Relaxed structures: P6/mmm LaGa2(0001) on P21/c MoO2(010)

7 cells of LaGa2(0001) on 4 of MoO2(010), with [1-540] along [100]; the film is strained by −0.5% and −2.6% in the plane and +1.7% along its normal. The learned potential PET-MAD placed the film on the substrate, for up to three pairs of terminations. DFT then relaxed up to 6 Å on each side of the interface, with the rest of the substrate held and the rest of the film rigid, and the same atoms of each slab alone.

The interface (42 Ga, 21 La, 40 Mo and 80 O atoms), relaxed in r2SCAN+rVV10:
183
Lattice="11.0676 0 0 -5.3972 9.7422 0 0 0 38.4" pbc="T T F"
O 0.161 0.01 6.845
O 5.695 0.01 6.845
O -2.537 4.881 6.845
O 2.996 4.881 6.845
O -0.855 2.703 7.139
O 4.679 2.703 7.139
O -3.553 7.574 7.139
O 1.98 7.574 7.139
Mo 4.905 1.095 8.191
Mo 10.439 1.095 8.191
Mo 2.207 5.966 8.191
Mo 7.741 5.966 8.191
Mo -1.967 3.765 8.288
Mo 3.567 3.765 8.288
Mo -4.665 8.637 8.288
Mo 0.868 8.637 8.288
O 3.235 1.939 9.057
O 8.769 1.939 9.057
O 1.826 4.236 9.122
O 7.36 4.236 9.122
O 0.536 6.81 9.057
O 6.07 6.81 9.057
O -0.872 9.107 9.122
O 4.662 9.107 9.122
O 0.453 1.832 9.514
O 5.986 1.832 9.514
O -2.246 6.703 9.514
O 3.288 6.703 9.514
O -0.8 4.432 9.585
O 4.734 4.432 9.585
O -3.498 9.303 9.585
O 2.036 9.303 9.585
Mo 2.061 1.383 10.607
Mo 7.594 1.383 10.607
Mo -0.638 6.254 10.607
Mo 4.896 6.254 10.607
Mo 0.754 3.479 10.668
Mo 6.288 3.479 10.668
Mo -1.944 8.35 10.668
Mo 3.589 8.35 10.668
O 3.636 0.44 11.549
O 9.169 0.44 11.549
O 0.937 5.311 11.549
O 6.471 5.311 11.549
O 2.386 3.035 11.662
O 7.92 3.035 11.662
O -0.313 7.906 11.662
O 5.221 7.906 11.662
O 0.956 0.585 11.968
O 6.49 0.585 11.968
O -1.742 5.456 11.968
O 3.792 5.456 11.968
O -0.492 2.874 12.055
O 5.042 2.874 12.055
O -3.191 7.745 12.055
O 2.343 7.745 12.055
Mo 4.865 1.039 13.01
Mo 10.399 1.039 13.01
Mo 2.166 5.91 13.01
Mo 7.7 5.91 13.01
Mo -2.03 3.832 13.086
Mo 3.504 3.832 13.086
Mo -4.728 8.703 13.086
Mo 0.806 8.703 13.086
O 3.323 1.98 14.008
O 8.87 1.992 13.997
O 0.625 6.864 13.998
O 6.145 6.857 13.997
O 1.853 4.273 14.084
O 7.402 4.264 14.114
O -0.83 9.14 14.141
O 4.718 9.156 14.131
O 0.466 1.831 14.409
O 5.993 1.832 14.389
O -2.271 6.72 14.424
O 3.3 6.696 14.417
O -0.797 4.442 14.517
O 4.718 4.409 14.543
O 2.063 9.292 14.495
O -3.513 9.276 14.564
Mo 2.094 1.383 15.432
Mo 7.626 1.381 15.393
Mo -0.615 6.282 15.414
Mo 4.936 6.269 15.428
Mo 0.764 3.484 15.474
Mo 6.28 3.454 15.503
Mo 3.621 8.345 15.503
Mo -1.961 8.355 15.553
O 6.439 5.329 16.416
O 0.938 5.359 16.439
O 3.573 0.411 16.531
O 9.126 0.409 16.498
O 2.402 3.053 16.486
O 7.913 2.979 16.563
O 5.231 7.83 16.618
O -0.389 7.831 16.656
O 6.494 0.563 16.811
O -1.751 5.475 16.849
O 0.899 0.67 16.907
O 2.36 7.753 16.903
O 5.054 2.83 16.962
O -0.408 2.963 16.992
O 3.858 5.497 16.996
O -3.119 7.835 17.205
Mo 10.311 1.141 17.817
Mo 2.133 5.929 17.821
Mo 7.675 5.87 17.825
Mo 4.928 0.996 17.87
Mo -2.07 3.838 17.854
Mo 3.422 3.781 17.891
Mo 0.831 8.675 17.865
Mo -4.851 8.831 17.992
O 3.373 2.022 18.793
O 7.107 4.266 18.779
O 6.441 6.989 19.098
O 4.525 9.08 19.123
O -0.779 9.135 19.197
O 9.565 2.451 19.298
O 1.526 7.203 19.279
O 2.987 4.892 19.531
La -2.566 8.025 20.184
La 4.473 6.842 20.253
La 0.736 5.21 20.623
La 7.739 3.556 20.739
La -0.442 0.894 20.84
La 1.145 9.253 20.803
La 3.623 2.398 20.927
Ga -1.85 5.582 22.746
Ga 2.011 0.443 22.869
Ga 1.242 2.823 22.858
Ga 5.248 4.247 22.906
Ga -0.286 7.424 22.908
Ga 6.095 8.327 22.921
Ga 8.359 1.363 23.018
Ga 5.98 1.881 23.003
Ga 6.85 6.044 22.951
Ga 2.108 6.97 22.993
Ga 3.71 8.782 22.978
Ga 4.379 0.005 23.114
Ga -1.112 3.276 23.176
Ga 2.858 4.667 23.158
La -0.338 0.922 25.208
La 3.622 2.334 25.224
La 7.582 3.73 25.21
La 0.476 5.138 25.211
La 4.487 6.516 25.222
La -2.625 7.89 25.192
La 1.356 9.278 25.226
Ga 4.386 0.014 27.479
Ga 2.008 0.477 27.478
Ga 8.358 1.406 27.479
Ga 5.98 1.869 27.478
Ga 1.263 2.797 27.479
Ga -1.115 3.261 27.478
Ga 5.235 4.189 27.479
Ga 2.857 4.652 27.478
Ga -1.86 5.581 27.479
Ga 6.829 6.044 27.478
Ga 2.112 6.973 27.479
Ga -0.266 7.436 27.478
Ga 6.084 8.364 27.479
Ga 3.706 8.828 27.478
La -0.344 0.941 29.672
La 3.628 2.333 29.672
La 7.6 3.724 29.672
La 0.505 5.116 29.672
La 4.477 6.508 29.672
La -2.618 7.9 29.672
La 1.354 9.292 29.672
Ga 4.389 0.005 31.65
Ga 2.008 0.467 31.654
Ga 8.361 1.397 31.65
Ga 5.98 1.859 31.654
Ga 1.266 2.789 31.65
Ga -1.115 3.25 31.654
Ga 5.238 4.18 31.65
Ga 2.857 4.642 31.654
Ga -1.857 5.572 31.65
Ga 6.829 6.034 31.654
Ga 2.115 6.964 31.65
Ga -0.266 7.426 31.654
Ga 6.087 8.356 31.65
Ga 3.706 8.817 31.654

The strained slab of P6/mmm LaGa2(0001) alone (42 Ga and 21 La atoms), relaxed in r2SCAN+rVV10:
63
Lattice="11.0676 0 0 -5.3972 9.7422 0 0 0 24" pbc="T T F"
La -0.234 1.129 6.526
La 3.74 2.523 6.526
La 7.711 3.913 6.526
La 0.617 5.305 6.526
La 4.588 6.695 6.525
La -2.507 8.086 6.526
La 1.466 9.479 6.526
Ga 4.49 0.203 8.461
Ga 8.462 1.595 8.464
Ga 1.367 2.986 8.463
Ga 5.339 4.378 8.466
Ga -1.756 5.77 8.464
Ga 2.216 7.162 8.465
Ga 6.188 8.554 8.462
Ga 2.113 0.66 8.793
Ga 6.085 2.052 8.792
Ga -1.01 3.444 8.791
Ga 2.962 4.836 8.79
Ga 6.935 6.228 8.791
Ga -0.161 7.62 8.791
Ga 3.812 9.011 8.792
La -0.259 1.127 10.928
La 3.714 2.518 10.928
La 7.686 3.91 10.928
La 0.591 5.301 10.928
La 4.563 6.693 10.928
La -2.532 8.085 10.928
La 1.44 9.477 10.928
Ga 4.478 0.201 13.177
Ga 2.1 0.665 13.176
Ga 8.45 1.593 13.177
Ga 6.072 2.056 13.176
Ga 1.355 2.985 13.177
Ga -1.023 3.448 13.176
Ga 5.327 4.376 13.177
Ga 2.949 4.84 13.176
Ga -1.769 5.768 13.177
Ga 6.921 6.232 13.176
Ga 2.204 7.16 13.177
Ga -0.174 7.623 13.176
Ga 6.176 8.552 13.177
Ga 3.798 9.015 13.176
La -0.253 1.128 15.371
La 3.72 2.52 15.371
La 7.692 3.912 15.371
La 0.597 5.304 15.371
La 4.569 6.695 15.371
La -2.527 8.087 15.371
La 1.446 9.479 15.371
Ga 4.481 0.193 17.349
Ga 8.453 1.584 17.349
Ga 1.358 2.976 17.349
Ga 5.33 4.368 17.349
Ga -1.765 5.76 17.349
Ga 2.207 7.151 17.349
Ga 6.179 8.543 17.349
Ga 2.1 0.654 17.352
Ga 6.072 2.046 17.352
Ga -1.024 3.438 17.352
Ga 2.949 4.829 17.352
Ga 6.921 6.221 17.352
Ga -0.174 7.613 17.352
Ga 3.798 9.005 17.352
